Relaxed point defects in YBiO3 (R3c)

Each is one defect in a periodic cell, named by the atoms that it adds and removes. Nearby atoms may have rearranged, and its site needn't be the most stable one. Unless it was free, the lattice is the bulk crystal's, which may come from another functional.

One interstitial Y atom (Bi12O36Y13, charge +4, atomic moments summing to 0.9 μB), loosely relaxed in r2SCAN:
61
Lattice="6.0547 -6.9914 -5.0092 -3.0274 8.7393 -5.0092 6.0547 6.9914 5.0092" pbc="T T T"
O 2.561 3.51 -8.449
Y 3.186 5.246 -6.976
Bi 3.094 1.662 -6.786
O 4.291 -0.177 -6.002
O 1.377 5.103 -5.833
O 7.429 5.191 -5.811
O 6.702 1.463 -5.749
O 4.04 3.848 -5.553
O 3.785 6.708 -5.399
Y 6.128 3.502 -4.924
Y 6.004 -3.499 -4.806
Y 2.995 8.711 -4.845
Bi 6.042 0.054 -4.192
Bi 3.099 5.172 -3.96
O 1.627 2.93 -3.764
O -0.481 5.106 -3.717
O 7.921 -3.258 -3.531
O 4.863 -2.186 -3.438
O 2.503 -0.302 -3.374
O 8.293 -0.189 -3.396
O 8.152 7.482 -3.418
O -1.214 8.626 -3.404
O 5.13 2.115 -3.256
O 7.708 3.376 -3.266
O 5.311 5.003 -3.254
O 2.096 10.309 -3.341
O 4.639 8.754 -3.183
O 2.119 7.391 -3.133
Bi -0.03 3.397 -2.571
Y 6.068 7.026 -2.626
Y 3.071 1.677 -2.513
Y 9.024 1.759 -2.516
Y 0.043 6.971 -2.457
Bi 3.022 -1.818 -1.798
Bi 9.254 -1.564 -1.728
Bi 6.035 3.509 -1.714
Bi 3.048 8.687 -1.589
O 10.204 0.32 -1.065
O 6.784 8.446 -1.031
O 3.98 10.988 -1.016
O 3.673 3.266 -0.852
O 7.025 5.685 -0.898
O 4.381 6.827 -0.894
O 3.774 13.808 -0.948
O 3.947 0.346 -0.773
O 7.481 1.505 -0.762
O 1.315 1.731 -0.8
O 9.917 3.24 -0.792
O 0.851 5.443 -0.762
Y 6.07 10.477 -0.54
Y 9.046 5.258 -0.058
Y 0.055 0.005 -0.029
Y 2.995 5.256 0
Bi 6.067 7.056 0.575
Bi 3.113 12.267 0.613
Bi 3.036 1.731 0.721
Bi 9.008 1.825 0.774
O 4.804 9.22 1.166
O 8.081 3.783 1.555
O 4.597 5.097 1.64
Y 5.994 3.519 2.427

One interstitial Bi atom (Bi13O36Y12, charge +5), loosely relaxed in r2SCAN:
61
Lattice="6.0547 -6.9914 -5.0092 -3.0274 8.7393 -5.0092 6.0547 6.9914 5.0092" pbc="T T T"
O 2.535 3.618 -8.575
Y 3.117 5.259 -6.937
Bi 3.141 1.57 -6.77
O 4.233 -0.201 -6.073
O 1.174 5.046 -6.113
O 6.668 1.453 -5.77
O 7.403 5.24 -5.783
O 4.056 3.889 -5.535
O 3.72 6.706 -5.376
Y 6.141 3.508 -4.916
Bi 6.056 -3.482 -4.828
Y 3.006 8.732 -4.814
Bi 6.106 0.106 -4.147
Bi 3.212 5.168 -3.872
O 1.694 2.974 -3.782
O -0.482 5.115 -3.785
O 7.738 -3.108 -3.557
O 4.929 -2.189 -3.573
O 2.531 -0.29 -3.363
O 8.285 -0.112 -3.447
O 8.117 7.547 -3.415
O -1.271 8.552 -3.426
O 7.765 3.399 -3.273
O 2.231 10.235 -3.263
O 5.187 2.101 -3.248
O 5.348 4.998 -3.248
O 2.112 7.37 -3.113
O 4.702 8.752 -3.142
Bi 0.025 3.427 -2.618
Y 6.088 7.025 -2.588
Y 3.118 1.697 -2.481
Y 9.063 1.753 -2.511
Y 0.008 6.97 -2.507
Bi 2.899 -1.843 -1.724
Bi 9.223 -1.593 -1.701
Bi 6.05 3.519 -1.665
Bi 3.019 8.713 -1.612
O 10.183 0.267 -1.063
O 6.829 8.381 -0.965
O 3.914 10.984 -0.951
O 3.783 13.817 -0.967
O 3.707 3.32 -0.912
O 7.043 5.634 -0.882
O 4.417 6.782 -0.881
O 1.226 1.829 -0.807
O 10.043 3.247 -0.768
O 0.814 5.372 -0.804
O 3.952 0.39 -0.727
O 7.512 1.543 -0.746
Y 6.015 10.403 -0.582
Y 0.054 0.002 -0.025
Y 3.032 5.251 -0.012
Y 9.052 5.264 -0.013
Bi 6.074 7.016 0.593
Bi 3.089 12.24 0.667
Bi 3.098 1.706 0.81
Bi 8.999 1.81 0.818
O 4.848 9.179 1.185
O 8.061 3.79 1.573
O 4.52 5.013 1.66
Y 5.974 3.488 2.45

One interstitial Bi atom (Bi13O36Y12, charge +3), loosely relaxed in r2SCAN:
61
Lattice="6.0547 -6.9914 -5.0092 -3.0274 8.7393 -5.0092 6.0547 6.9914 5.0092" pbc="T T T"
O 2.587 3.491 -8.393
Y 3.172 5.239 -6.901
Bi 3.129 1.607 -6.797
O 4.328 -0.215 -5.981
O 6.659 1.518 -5.788
O 1.346 5.15 -5.791
O 7.42 5.169 -5.824
O 4.005 3.825 -5.506
O 3.837 6.671 -5.353
Y 6.106 3.525 -4.93
Y 3.026 8.693 -4.863
Bi 6.057 -3.453 -4.732
Bi 6.079 0.086 -4.24
Bi 3.094 5.174 -3.887
O 1.636 2.958 -3.743
O -0.518 5.088 -3.699
O 7.85 -3.043 -3.435
O 4.83 -2.174 -3.397
O 2.51 -0.304 -3.379
O 8.335 -0.143 -3.409
O 8.123 7.472 -3.42
O -1.299 8.5 -3.406
O 7.677 3.396 -3.283
O 2.292 10.234 -3.313
O 5.148 2.116 -3.245
O 5.303 4.988 -3.231
O 2.117 7.385 -3.164
O 4.692 8.709 -3.192
Y 6.069 7.018 -2.61
Y 3.069 1.666 -2.514
Y 9.003 1.797 -2.548
Bi -0.045 3.372 -2.544
Y 0.044 6.961 -2.498
Bi 2.976 -1.801 -1.777
Bi 9.216 -1.554 -1.759
Bi 6.007 3.496 -1.69
Bi 3.045 8.765 -1.663
O 10.179 0.369 -1.043
O 6.777 8.448 -1.011
O 3.994 10.997 -0.997
O 3.745 13.797 -0.956
O 1.39 1.565 -0.874
O 3.653 3.3 -0.902
O 9.773 3.253 -0.855
O 7.036 5.682 -0.889
O 4.415 6.792 -0.893
O 4.019 0.345 -0.779
O 7.47 1.475 -0.786
O 0.93 5.588 -0.818
Y 6.082 10.476 -0.514
Y 0.058 -0.007 -0.041
Y 9.031 5.247 -0.049
Y 3.025 5.273 -0.019
Bi 6.057 7.063 0.569
Bi 3.102 12.269 0.619
Bi 3.06 1.661 0.718
Bi 9 1.805 0.723
O 4.802 9.201 1.159
O 8.076 3.8 1.58
O 4.593 5.078 1.644
Y 5.992 3.491 2.422

One interstitial Bi atom (Bi13O36Y12, charge +4, atomic moments summing to 0.9 μB), loosely relaxed in r2SCAN:
61
Lattice="6.0547 -6.9914 -5.0092 -3.0274 8.7393 -5.0092 6.0547 6.9914 5.0092" pbc="T T T"
O 2.59 3.563 -8.522
Y 3.103 5.238 -6.9
Bi 3.15 1.574 -6.805
O 4.25 -0.208 -6.091
O 1.12 5.044 -6.147
O 6.654 1.501 -5.784
O 7.398 5.236 -5.776
O 4.022 3.872 -5.497
O 3.73 6.683 -5.357
Y 6.129 3.518 -4.914
Bi 6.057 -3.438 -4.773
Y 3.02 8.723 -4.812
Bi 6.143 0.09 -4.192
O 1.694 2.98 -3.772
Bi 3.23 5.17 -3.826
O -0.467 5.083 -3.739
O 7.766 -3.036 -3.458
O 4.86 -2.165 -3.503
O 2.496 -0.286 -3.42
O 8.304 -0.101 -3.427
O 8.127 7.513 -3.418
O -1.263 8.529 -3.447
O 7.738 3.407 -3.283
O 2.235 10.218 -3.253
O 5.19 2.125 -3.247
O 5.352 5.014 -3.238
O 2.128 7.374 -3.129
O 4.707 8.748 -3.13
Bi 0.049 3.395 -2.564
Y 6.088 7.035 -2.579
Y 3.111 1.66 -2.51
Y 9.05 1.792 -2.505
Y 0.039 6.962 -2.51
Bi 2.904 -1.855 -1.782
Bi 9.201 -1.575 -1.72
Bi 6.023 3.495 -1.669
Bi 3.016 8.724 -1.619
O 10.169 0.299 -1.043
O 6.839 8.389 -0.958
O 3.772 13.787 -0.958
O 1.366 1.62 -0.898
O 3.677 3.348 -0.947
O 7.035 5.645 -0.888
O 4.427 6.785 -0.877
O 3.912 10.971 -0.941
O 4.028 0.394 -0.754
O 9.867 3.245 -0.812
O 0.899 5.558 -0.809
O 7.484 1.521 -0.746
Y 6.006 10.394 -0.54
Y 0.061 -0.002 -0.056
Y 9.046 5.26 -0.058
Y 3.036 5.271 -0.007
Bi 6.094 7.004 0.605
Bi 3.055 1.667 0.734
Bi 3.086 12.256 0.668
Bi 9 1.834 0.783
O 4.86 9.179 1.225
O 8.028 3.812 1.567
O 4.542 5.036 1.674
Y 5.953 3.472 2.457

One interstitial Bi atom (Bi13O36Y12, charge +2, atomic moments summing to 0.9 μB), loosely relaxed in r2SCAN:
61
Lattice="6.0547 -6.9914 -5.0092 -3.0274 8.7393 -5.0092 6.0547 6.9914 5.0092" pbc="T T T"
O 2.5 3.29 -8.258
Y 3.14 5.185 -7.077
Bi 3.075 1.65 -6.803
O 4.452 -0.284 -5.87
O 6.683 1.522 -5.788
O 7.46 5.107 -5.835
O 1.381 5.191 -5.787
O 4.013 3.827 -5.616
O 3.807 6.693 -5.527
Y 6.092 3.537 -4.961
Y -2.998 8.739 -5.002
Bi 6.059 -3.224 -4.907
Y 3.032 8.692 -4.902
Bi 6.028 0.16 -4.21
Bi 3.043 5.181 -4.028
O 1.747 3.004 -3.731
O -0.471 4.853 -3.545
O 4.796 -2.093 -3.438
O 2.504 -0.239 -3.356
O 8.126 7.387 -3.423
O -1.306 8.416 -3.372
O 8.041 -2.981 -3.282
O 8.364 -0.166 -3.328
O 5.125 2.175 -3.26
O 7.666 3.416 -3.274
O 5.306 5.003 -3.289
O 4.673 8.645 -3.268
O 2.309 10.248 -3.327
O 2.076 7.379 -3.192
Bi -0.048 2.918 -2.565
Y 6.065 7.013 -2.639
Y 3.104 1.703 -2.46
Y 8.959 1.782 -2.538
Y 0.022 6.845 -2.485
Bi 2.93 -1.752 -1.787
Bi 9.141 -1.624 -1.765
Bi 6.024 3.565 -1.708
Bi 3.055 8.764 -1.692
O 6.73 8.502 -1.036
O 4.037 11.038 -1.05
O 10.148 0.504 -0.926
O 7.038 5.713 -0.919
O 4.417 6.762 -0.931
O 3.743 13.811 -0.93
O 4.026 0.375 -0.764
O 7.442 1.534 -0.779
O 1.408 1.554 -0.811
O 3.659 3.29 -0.814
O 9.804 3.297 -0.804
O 0.993 5.631 -0.684
Y 6.077 10.539 -0.469
Y 3.097 5.273 0.045
Y 9.014 5.285 -0.027
Bi 6.012 7.089 0.555
Bi 3.103 12.236 0.621
Bi 9.052 1.777 0.709
Bi 3.061 1.644 0.771
O 4.575 9.126 0.956
O 8.072 3.906 1.596
O 4.663 5.154 1.676
Y 6.012 3.518 2.402

O in place of one Y atom (Bi12O37Y11, charge +1, atomic moments summing to 1.7 μB), loosely relaxed in r2SCAN:
60
Lattice="6.0547 -6.9914 -5.0092 -3.0274 8.7393 -5.0092 6.0547 6.9914 5.0092" pbc="T T T"
O 2.3 3.407 -8.406
Y 3.101 5.25 -7.448
Bi 3.047 1.691 -7.206
O 3.908 6.856 -5.856
O 4.448 -0.249 -5.828
O 4.029 3.914 -5.81
O 1.436 5.123 -5.817
O 7.448 5.182 -5.795
O 6.837 1.489 -5.741
Y 6.046 3.49 -5.018
Y 0.001 3.561 -5.011
Bi 6.034 -0.064 -4.247
Bi 3.059 5.095 -4.233
Bi 8.935 5.269 -4.128
O 4.715 -2.001 -3.352
O 2.464 -0.236 -3.411
O 5.098 2.232 -3.351
O 1.718 3.231 -3.447
O 5.362 5.044 -3.412
O 7.977 7.261 -3.388
O 2.189 10.344 -3.389
O 8.404 -0.276 -3.319
O 7.746 3.489 -3.326
O -1.156 8.487 -3.291
O 4.676 8.665 -3.321
O 8.194 -3.143 -3.21
O -0.595 4.946 -3.201
O 2.111 7.459 -3.236
Y 3.109 1.713 -2.603
Y 8.973 1.736 -2.498
Y 5.98 6.994 -2.541
Y 0.075 6.918 -2.4
Bi 3.117 -1.749 -1.839
Bi -0.099 3.407 -1.788
Bi 9.101 -1.689 -1.737
Bi 6.003 3.513 -1.742
Bi 3.065 8.62 -1.701
O 1.184 0.917 -1.106
O 7.231 1.73 -0.975
O 4.095 0.37 -0.859
O 3.452 3.147 -0.866
O 9.84 3.238 -0.883
O 7.018 5.698 -0.863
O 4.267 6.778 -0.877
O 6.513 8.561 -0.894
O 9.651 0.281 -0.849
O 4.107 11.352 -0.804
O 0.968 5.575 -0.706
Y 6.164 0.045 0.013
Y 9.056 5.242 -0.029
Y 2.995 5.136 0.065
Bi 6.046 7.058 0.661
Bi 3.141 1.559 0.784
Bi 9.293 1.716 0.779
O 8.083 3.936 1.64
O 4.961 9.181 1.633
O 4.688 5.067 1.683
Y 6.057 3.491 2.464
O 6.295 6.926 3.748
O 6.753 5.659 3.971

O in place of one Y atom (Bi12O37Y11, charge +3), loosely relaxed in r2SCAN:
60
Lattice="6.0547 -6.9914 -5.0092 -3.0274 8.7393 -5.0092 6.0547 6.9914 5.0092" pbc="T T T"
O 1.725 3.479 -8.122
Y 3.057 5.225 -7.458
Bi 3.053 1.593 -7.018
O 4.368 -0.131 -5.918
O 3.93 3.953 -5.809
O 7.511 5.078 -5.814
O 1.208 5.445 -5.824
O 3.756 6.793 -5.76
O -1.767 7.416 -5.802
O 6.936 1.503 -5.736
Y 6.007 3.501 -5.067
Y 0.019 3.563 -5.114
Y 3.053 8.777 -4.95
Bi 6.098 -0.042 -4.256
Bi 8.98 5.145 -4.156
Bi 3.169 5.279 -4.208
O 4.732 -1.977 -3.426
O 2.414 -0.357 -3.44
O 5.095 2.24 -3.401
O 1.594 3.121 -3.445
O 5.316 5.137 -3.443
O 4.88 8.945 -3.396
O 2.09 10.278 -3.386
O 8.125 -3.322 -3.339
O 8.342 -0.298 -3.311
O 7.691 3.454 -3.33
O -0.564 4.98 -3.27
O 8.097 7.156 -3.257
O 2.243 7.461 -3.199
O -1.113 8.716 -3.065
Y 3.084 1.706 -2.654
Y 2.989 12.091 -2.576
Y 8.974 1.738 -2.514
Y 0.094 6.942 -2.459
Y 6.046 7.099 -2.527
Bi 3.232 -1.717 -1.911
Bi -0.034 3.387 -1.913
Bi 5.956 3.578 -1.771
Bi 9.172 -1.681 -1.69
Bi 3 8.656 -1.565
O 1.305 1.02 -1.057
O 4.085 0.072 -1.037
O 3.532 3.162 -0.971
O 9.741 3.237 -0.856
O 4.258 6.808 -0.862
O 4.084 11.188 -0.857
O 9.685 0.405 -0.821
O 7.284 1.788 -0.755
O 0.962 5.632 -0.76
O 6.952 5.655 -0.845
O 6.581 8.499 -0.844
Y 9.057 5.26 -0.133
Y 2.983 5.111 0.052
Bi 9.091 1.788 0.673
Bi 5.988 7.032 0.697
Bi 2.971 1.664 0.804
O 8.205 3.627 1.579
O 4.884 9.219 1.561
O 4.692 5.006 1.676
O 6.685 6.787 3.703

O in place of one Y atom (Bi12O37Y11, charge -1), loosely relaxed in r2SCAN:
60
Lattice="6.0547 -6.9914 -5.0092 -3.0274 8.7393 -5.0092 6.0547 6.9914 5.0092" pbc="T T T"
O 2.236 3.546 -8.338
Bi 3.108 2.026 -7.109
O 4.035 3.79 -6.016
O 6.714 1.516 -5.885
O 7.45 4.963 -5.934
O 4.485 -0.203 -5.822
O 1.357 5.094 -5.751
O 3.699 6.763 -5.788
O 8.023 8.272 -5.149
Y 3.087 -1.704 -5.011
Y 6.069 3.468 -5.039
Y 3.041 8.754 -4.976
Y -0.004 3.498 -4.917
Bi 6.109 -0.009 -4.329
Bi 2.952 5.324 -4.235
O 7.802 7.669 -3.843
O 8.025 -3.024 -3.376
O 4.678 -1.863 -3.365
O 2.336 -0.164 -3.361
O 5.106 2.184 -3.363
O 7.77 3.194 -3.428
O -0.774 5.008 -3.354
O 5.504 5.032 -3.379
O 2.005 7.259 -3.411
O 8.593 -0.219 -3.321
O 1.62 3.349 -3.304
O 4.61 8.476 -3.288
O -1.209 8.649 -3.344
O 2.4 10.15 -3.282
Y 6.013 -3.332 -2.467
Y 3.07 1.811 -2.53
Y -0.025 6.929 -2.507
Y 6.024 7.011 -2.502
Y 3.029 12.152 -2.533
Y 9.066 1.76 -2.446
Bi 9.138 -1.854 -1.836
Bi 6.042 3.53 -1.822
Bi 2.886 -1.665 -1.748
Bi 0.063 3.367 -1.659
Bi 3.019 8.69 -1.727
O 3.849 3.386 -1.002
O 1.47 1.776 -0.916
O 1.07 5.679 -0.859
O 7.177 5.773 -0.932
O 4.457 6.71 -0.881
O 3.913 13.44 -0.91
O 4.01 0.463 -0.826
O 7.496 1.498 -0.783
O 6.639 8.547 -0.809
O 3.97 10.706 -0.758
O 9.734 3.212 -0.731
O 9.826 0.241 -0.551
Y 3.083 5.215 -0.023
Bi 2.891 1.673 0.699
Bi 6.113 7.006 0.698
Bi 3.081 12.201 0.656
Bi 9.078 1.876 0.896
O 8.08 3.963 1.616
O 4.698 4.919 1.636
O 5.114 9.077 1.799

O in place of one Y atom (Bi12O37Y11, charge -3), loosely relaxed in r2SCAN:
60
Lattice="6.0547 -6.9914 -5.0092 -3.0274 8.7393 -5.0092 6.0547 6.9914 5.0092" pbc="T T T"
Bi 2.963 1.606 -9.642
O 2.065 3.493 -8.54
Y 3 5.125 -7.446
O 4.523 -0.446 -5.826
O 6.621 1.481 -5.794
O 7.464 4.829 -5.841
O 1.359 5.091 -5.82
O 3.657 6.789 -5.791
O 4.019 4.022 -5.744
Y 2.985 -1.697 -4.963
Y 0.05 3.497 -5.018
Y 3.032 8.716 -4.951
Y 5.962 3.41 -4.947
Bi 6.029 -0.127 -4.288
Bi 9.016 5.076 -4.258
Bi 3.076 5.281 -4.234
O -1.064 8.616 -3.594
O 7.945 6.953 -3.534
O 2.52 -0.185 -3.353
O 7.633 3.198 -3.367
O -0.591 5.078 -3.367
O 8.048 -3.092 -3.254
O 4.694 -1.995 -3.279
O 4.983 2.178 -3.259
O 1.581 3.295 -3.256
O 5.345 5.033 -3.286
O 1.988 7.461 -3.275
O 4.647 8.398 -3.258
O 2.485 10.248 -3.311
O 8.461 -0.31 -3.249
Y 8.987 1.693 -2.455
Y -0.047 7.046 -2.466
Y 2.975 1.784 -2.378
Y 6.108 6.949 -2.381
Y 3.077 12.217 -2.431
Bi -0.129 3.579 -1.83
Bi 9.065 -1.8 -1.702
Bi 3.036 -1.72 -1.738
Bi 6.009 3.408 -1.716
Bi 3.1 8.702 -1.712
O 0.993 1.013 -1.454
O 7.241 1.507 -0.947
O 4.129 10.796 -0.947
O 9.86 0.385 -0.764
O 3.849 3.305 -0.772
O 9.54 3.275 -0.815
O 1.075 5.634 -0.791
O 4.02 0.495 -0.729
O 6.993 5.69 -0.686
O 4.364 6.768 -0.7
O 6.577 8.487 -0.724
O 3.715 13.601 -0.744
O 1.48 2.097 -0.534
Y 3.046 5.166 0.099
Bi 9.074 1.792 0.767
Bi 6.033 7.062 0.808
Bi 3.221 1.687 0.95
O 4.889 9.27 1.643
O 8.094 4.008 1.747
O 4.658 4.961 1.783

O in place of one Y atom (Bi12O37Y11, charge -5), loosely relaxed in r2SCAN:
60
Lattice="6.0547 -6.9914 -5.0092 -3.0274 8.7393 -5.0092 6.0547 6.9914 5.0092" pbc="T T T"
Bi 2.988 1.672 -9.783
Y 2.957 5.156 -7.35
O 1.151 5.082 -5.955
O 7.369 4.898 -5.897
O 4.484 -0.361 -5.791
O 6.626 1.426 -5.827
O 3.949 3.978 -5.68
O 3.569 6.755 -5.666
Y 2.993 -1.689 -4.984
Y 5.978 3.362 -4.999
Y -0.031 3.538 -4.912
Y 2.996 8.737 -4.888
Bi 6.043 -0.118 -4.275
Bi 9.007 5.117 -4.257
Bi 3.274 5.276 -4.07
O 5.198 -5.09 -3.706
O 7.771 3.11 -3.612
O 7.837 7.227 -3.629
O -1.058 8.584 -3.56
O 2.462 -0.104 -3.437
O -0.771 5.047 -3.399
O 5.435 5.082 -3.411
O 4.667 -1.962 -3.252
O 8.484 -0.33 -3.311
O 4.986 2.223 -3.285
O 2.442 10.228 -3.318
O 1.605 3.35 -3.23
O 1.941 7.402 -3.232
O 4.615 8.389 -3.248
O 8.034 -3.074 -3.015
Y 8.996 1.654 -2.527
Y -0.115 6.904 -2.459
Y 3.025 12.148 -2.444
Y 3.02 1.824 -2.27
Y 6.127 6.994 -2.276
O 0.738 1.054 -1.863
Bi 3.01 -1.828 -1.712
Bi 6.187 3.47 -1.736
Bi 9.121 -1.811 -1.64
Bi 0.07 3.2 -1.63
Bi 3.061 8.424 -1.646
O 4.066 6.528 -1.109
O 7.276 1.43 -0.948
O 7.099 5.593 -0.874
O 9.971 0.475 -0.818
O 9.451 3.272 -0.839
O 4.041 10.905 -0.825
O 3.664 13.647 -0.795
O 3.942 0.489 -0.67
O 4.292 3.334 -0.728
O 0.995 5.593 -0.739
O 6.541 8.475 -0.599
O 1.91 2.793 -0.422
Y 2.98 4.968 0.101
Bi 9.12 1.792 0.712
Bi 3.169 1.662 1.05
Bi 6.234 7.199 1.178
O 4.905 9.099 1.585
O 8.045 4.013 1.729
O 4.61 4.931 1.838

O in place of one Y atom (Bi12O37Y11, charge +2, atomic moments summing to 0.9 μB), loosely relaxed in r2SCAN:
60
Lattice="6.0547 -6.9914 -5.0092 -3.0274 8.7393 -5.0092 6.0547 6.9914 5.0092" pbc="T T T"
O 1.742 3.473 -8.16
Y 3.012 5.221 -7.447
Bi 3.078 1.584 -7.049
O 4.372 -0.148 -5.888
O 4.03 3.952 -5.823
O 7.541 5.035 -5.82
O 3.773 6.814 -5.774
O 6.952 1.476 -5.735
O 1.431 5.258 -5.735
Y 0.068 3.557 -5.106
Y 6.053 3.491 -5.04
Y 3.07 8.784 -4.954
Bi 3.133 5.23 -4.251
Bi 6.099 -0.069 -4.22
Bi 8.991 5.142 -4.153
O 2.342 -0.312 -3.422
O 5.101 2.218 -3.392
O 1.638 3.143 -3.435
O 5.453 5.094 -3.426
O 4.874 8.92 -3.396
O 2.094 10.325 -3.428
O 8.124 -3.273 -3.314
O 4.691 -1.93 -3.334
O 8.362 -0.305 -3.32
O 7.736 3.405 -3.322
O -0.541 4.998 -3.278
O 8.099 7.152 -3.262
O 2.216 7.478 -3.195
O -1.126 8.614 -3.162
Y 3.099 1.696 -2.643
Y 3.006 12.117 -2.585
Y 9.015 1.71 -2.518
Y 6.046 7.075 -2.53
Y 0.096 6.936 -2.431
Bi -0.032 3.412 -1.902
Bi 6.017 3.57 -1.785
Bi 3.199 -1.663 -1.735
Bi 9.127 -1.737 -1.716
Bi 3.023 8.626 -1.573
O 1.197 1.072 -1.094
O 4.097 0.22 -0.984
O 3.486 3.15 -0.937
O 9.772 3.24 -0.87
O 4.231 6.807 -0.919
O 4.175 11.335 -0.85
O 9.677 0.372 -0.811
O 7.306 1.721 -0.841
O 6.986 5.655 -0.832
O 6.613 8.48 -0.838
O 0.962 5.62 -0.74
Y 9.07 5.245 -0.035
Y 2.997 5.115 0.051
Bi 9.086 1.766 0.649
Bi 6.061 7.02 0.707
Bi 3.023 1.67 0.788
O 8.128 3.525 1.443
O 4.694 4.992 1.648
O 4.922 9.228 1.569
O 6.352 7.004 3.73
O 6.82 5.82 4.097

O in place of one Y atom (Bi12O37Y11, charge -2, atomic moments summing to 0.9 μB), loosely relaxed in r2SCAN:
60
Lattice="6.0547 -6.9914 -5.0092 -3.0274 8.7393 -5.0092 6.0547 6.9914 5.0092" pbc="T T T"
O 2.183 3.419 -8.609
Y 3.023 5.084 -7.464
O 4.518 -0.477 -5.833
O 6.604 1.48 -5.815
O 7.446 4.838 -5.831
O 1.38 5.04 -5.838
O 3.63 6.781 -5.809
O 4.045 4.031 -5.737
Y 0.041 3.488 -5.005
Y 3.04 8.711 -4.958
Y 5.968 3.397 -4.932
Bi 8.975 8.594 -4.649
Bi 6.032 -0.135 -4.311
Bi 9.009 5.072 -4.263
Bi 3.043 5.262 -4.265
O -1.174 8.629 -3.628
O 7.932 7.061 -3.538
O 7.66 3.175 -3.359
O -0.6 5.089 -3.372
O 4.7 -2.03 -3.285
O 2.53 -0.194 -3.326
O 1.582 3.285 -3.256
O 1.946 7.497 -3.279
O 4.626 8.404 -3.262
O 2.492 10.277 -3.319
O 8.074 -3.124 -3.247
O 8.451 -0.318 -3.234
O 4.99 2.177 -3.241
O 5.374 5.01 -3.241
Y 9.018 1.682 -2.458
Y -0.104 7.078 -2.489
Y 2.991 1.777 -2.388
Y 6.09 6.971 -2.382
Y 3.065 12.238 -2.43
Bi 3.074 -1.734 -1.768
Bi -0.123 3.608 -1.824
Bi 9.054 -1.83 -1.705
Bi 6.025 3.443 -1.724
Bi 3.053 8.705 -1.736
O 0.938 1.033 -1.347
O 7.367 1.476 -0.859
O 4.092 10.873 -0.875
O 9.554 3.271 -0.808
O 1.075 5.64 -0.811
O 9.971 0.358 -0.743
O 4.025 0.481 -0.745
O 3.869 3.286 -0.724
O 6.983 5.685 -0.7
O 4.348 6.77 -0.704
O 6.549 8.488 -0.73
O 3.652 13.671 -0.728
O 1.537 2.149 -0.566
Y 3.041 5.172 0.105
Y 9.019 5.287 0.05
Bi 9.074 1.784 0.746
Bi 6.007 7.063 0.799
Bi 3.23 1.704 0.927
O 4.902 9.265 1.648
O 8.091 3.978 1.747
O 4.65 4.967 1.787

O in place of one Y atom (Bi12O37Y11, charge -4, atomic moments summing to 0.9 μB), loosely relaxed in r2SCAN:
60
Lattice="6.0547 -6.9914 -5.0092 -3.0274 8.7393 -5.0092 6.0547 6.9914 5.0092" pbc="T T T"
Bi 2.984 1.662 -9.777
Y 2.969 5.169 -7.352
O 1.114 5.059 -6.006
O 7.377 4.883 -5.865
O 4.487 -0.363 -5.798
O 6.629 1.444 -5.82
O 3.925 3.991 -5.675
O 3.543 6.766 -5.67
Y 3 -1.695 -4.989
Y 5.942 3.376 -5.026
Y -0.031 3.503 -4.933
Y 3.006 8.76 -4.895
Bi 6.043 -0.11 -4.282
Bi 9.035 5.149 -4.245
Bi 3.247 5.292 -4.058
O 5.237 -5.105 -3.705
O 7.869 7.182 -3.603
O -1.079 8.591 -3.582
O 2.413 -0.086 -3.492
O 7.657 3.129 -3.462
O -0.736 5.04 -3.398
O 5.406 5.066 -3.416
O 4.655 -1.961 -3.262
O 8.492 -0.315 -3.288
O 4.967 2.217 -3.303
O 1.61 3.334 -3.268
O 1.934 7.424 -3.253
O 4.627 8.396 -3.26
O 2.421 10.219 -3.305
O 8.036 -3.074 -3.025
Y 9.013 1.655 -2.476
Y -0.11 6.921 -2.464
Y 3.028 12.13 -2.427
Y 3.008 1.792 -2.311
Y 6.113 6.982 -2.279
O 0.729 1.069 -1.829
Bi 6.171 3.456 -1.791
Bi 3.027 -1.86 -1.702
Bi 3.065 8.434 -1.663
Bi 9.12 -1.832 -1.628
Bi 0.102 3.261 -1.643
O 4.078 6.526 -1.123
O 7.114 5.404 -1.015
O 7.223 1.569 -0.938
O 9.893 0.455 -0.775
O 9.528 3.266 -0.81
O 4.035 10.866 -0.821
O 3.687 13.612 -0.758
O 3.957 0.504 -0.685
O 4.319 3.351 -0.74
O 1.012 5.613 -0.746
O 6.546 8.416 -0.586
O 2.011 2.848 -0.482
Y 2.994 5.01 0.115
Bi 9.163 1.827 0.764
Bi 3.174 1.654 1.028
Bi 6.209 7.212 1.242
O 4.908 9.108 1.61
O 8.038 4.022 1.732
O 4.617 4.927 1.863

O in place of one Bi atom (Bi11O37Y12, charge +1), loosely relaxed in r2SCAN:
60
Lattice="6.0547 -6.9914 -5.0092 -3.0274 8.7393 -5.0092 6.0547 6.9914 5.0092" pbc="T T T"
Y 3.031 1.809 -9.795
O 1.916 3.612 -8.654
Y 2.975 5.177 -7.488
O 2.144 1.312 -6.606
O 6.753 1.516 -5.95
O 7.44 4.851 -5.938
O 4.555 -0.383 -5.815
O 4.01 4.057 -5.838
O 1.402 5.176 -5.784
O 3.787 6.853 -5.843
Y 5.952 3.43 -5.084
Y 3.021 -1.705 -5.025
Y 0.047 3.555 -5.039
Y 3.082 8.763 -4.971
Bi 6.091 -0.129 -4.323
Bi 8.999 5.134 -4.349
Bi 3.066 5.23 -4.281
O -1.098 8.566 -3.688
O 7.697 3.174 -3.483
O 5.009 8.856 -3.488
O 8.039 -3.076 -3.38
O 8.574 -0.291 -3.363
O 5.03 2.127 -3.409
O 1.641 3.31 -3.395
O -0.649 5.02 -3.397
O 5.479 5.029 -3.392
O 2.282 -0.355 -3.305
O 2.123 7.466 -3.306
O 2.383 10.234 -3.31
O 4.657 -1.866 -3.239
O 8.009 7.725 -2.928
Y 2.984 1.738 -2.602
Y 9.117 1.724 -2.598
Y -0.085 7 -2.548
Y 5.915 6.984 -2.484
Y 3.072 12.197 -2.503
Bi 6.028 3.442 -1.877
Bi 9.001 -1.802 -1.816
Bi -0.016 3.508 -1.835
Bi 3.139 -1.618 -1.668
Bi 2.788 8.782 -1.685
O 3.72 3.255 -1.036
O 6.844 8.548 -1.004
O 4.07 0.323 -0.941
O 1.365 1.541 -0.867
O 7.449 1.549 -0.893
O 9.653 3.294 -0.924
O 1.089 5.66 -0.895
O 4.399 6.83 -0.864
O 10.037 0.42 -0.817
O 6.991 5.672 -0.802
O 4.05 10.98 -0.779
O 3.4 13.807 -0.785
Y 3.058 5.152 -0.072
Bi 9.07 1.783 0.561
Bi 3.01 1.662 0.665
Bi 5.966 6.792 0.802
O 8.198 3.486 1.536
O 4.814 4.969 1.489
O 5.077 9.189 1.595
